Relaxed surfaces of SnHfS3 (Cmc21)

Miller indices refer to the conventional cell with roughly a = 3.7 Å, b = 12.6 Å, c = 9.6 Å. A slab's termination, or an adsorbate's site, needn't be the most stable one. Unless it was free, the lattice is the bulk crystal's, which may come from another functional.

A (010) slab (4 Hf, 12 S and 4 Sn atoms), relaxed in r2SCAN+rVV10:
20
Lattice="3.6861 0 0 0 9.7119 0 0 0 26.7609" pbc="T T F"
Sn 0 7.259 7.796
S 0 0.32 8.434
S 0 4.485 8.549
S 1.843 7.28 9.582
Hf 1.843 0.112 10.127
Hf 1.843 4.772 10.226
S 1.843 2.401 11.052
S 0 9.254 11.85
S 0 5.312 11.912
Sn 0 1.901 13.047
Sn 1.843 6.757 13.714
S 1.843 0.456 14.849
S 1.843 4.398 14.911
S 0 7.256 15.709
Hf 0 9.628 16.535
Hf 0 4.968 16.634
S 0 2.424 17.179
S 1.843 9.341 18.212
S 1.843 5.176 18.327
Sn 1.843 2.403 18.965

A (021) slab (6 Hf, 18 S and 6 Sn atoms), relaxed in r2SCAN+rVV10 with the first 14 atoms held:
30
Lattice="3.6861 0 0 1.843 11.6215 0 0 0 31.065" pbc="T T F"
S 3.686 4.555 11.98
Sn 1.843 10.19 12.42
S 1.843 1.689 12.834
S 1.843 7.541 12.897
Hf 3.686 3.036 13.997
S 3.686 9.948 14.919
S 1.843 4.293 15.156
S 3.686 1.347 15.939
Sn 3.686 6.683 15.926
Hf 1.843 10.514 16.533
S 1.843 8.06 17.313
Sn 1.843 2.074 17.754
S 3.686 5.194 18.168
S 3.686 11.047 18.231
S 1.843 10.24 7.37
Hf 3.686 11.088 8.707
S 1.843 6.43 9.58
S 3.686 0.995 9.695
Sn 1.843 3.169 10.574
S 3.686 9.497 10.597
Hf 3.686 6.957 11.105
Hf 1.843 6.538 19.313
S 3.686 1.72 20.397
S 3.686 7.67 20.629
Sn 1.843 10.785 21.014
S 1.843 4.663 21.155
Hf 1.843 2.136 22.179
Sn 3.686 5.621 22.677
S 3.686 11.392 22.801
S 3.686 2.973 23.649

A (041) slab (8 Hf, 24 S and 8 Sn atoms), relaxed in r2SCAN+rVV10 with the first 19 atoms held:
40
Lattice="3.6861 0 0 1.843 20.4456 0 0 0 28.912" pbc="T T F"
Hf 3.686 4.007 12.237
S 3.686 6.531 12.304
S 1.843 9.58 12.317
S 3.686 1.435 12.35
S 3.686 18.891 12.427
S 3.686 15.101 13.564
Sn 3.686 11.686 13.684
Hf 1.843 19.888 13.901
S 1.843 4.078 14.015
Sn 1.843 6.759 14.245
S 1.843 0.353 15.348
Hf 1.843 15.226 15.269
S 1.843 17.75 15.336
S 1.843 12.654 15.382
S 3.686 9.664 15.459
S 3.686 5.874 16.595
Sn 3.686 2.46 16.715
Hf 1.843 10.662 16.933
S 3.686 15.297 17.047
S 1.843 13.051 7.462
Sn 1.843 10.285 7.761
Hf 3.686 13.534 9.117
S 3.686 15.972 9.109
S 1.843 7.81 9.353
S 3.686 10.844 9.465
S 1.843 3.668 10.534
Sn 1.843 0.864 10.672
Hf 3.686 8.669 10.809
S 1.843 13.43 10.921
Sn 1.843 16.016 11.01
Sn 3.686 17.916 17.179
S 1.843 8.466 18.257
S 3.686 0.316 18.381
Hf 1.843 5.922 18.358
S 1.843 3.363 18.494
S 3.686 11.41 18.491
Hf 1.843 1.368 19.895
Sn 3.686 9.017 19.961
S 3.686 6.128 20.052
S 3.686 1.609 21.466
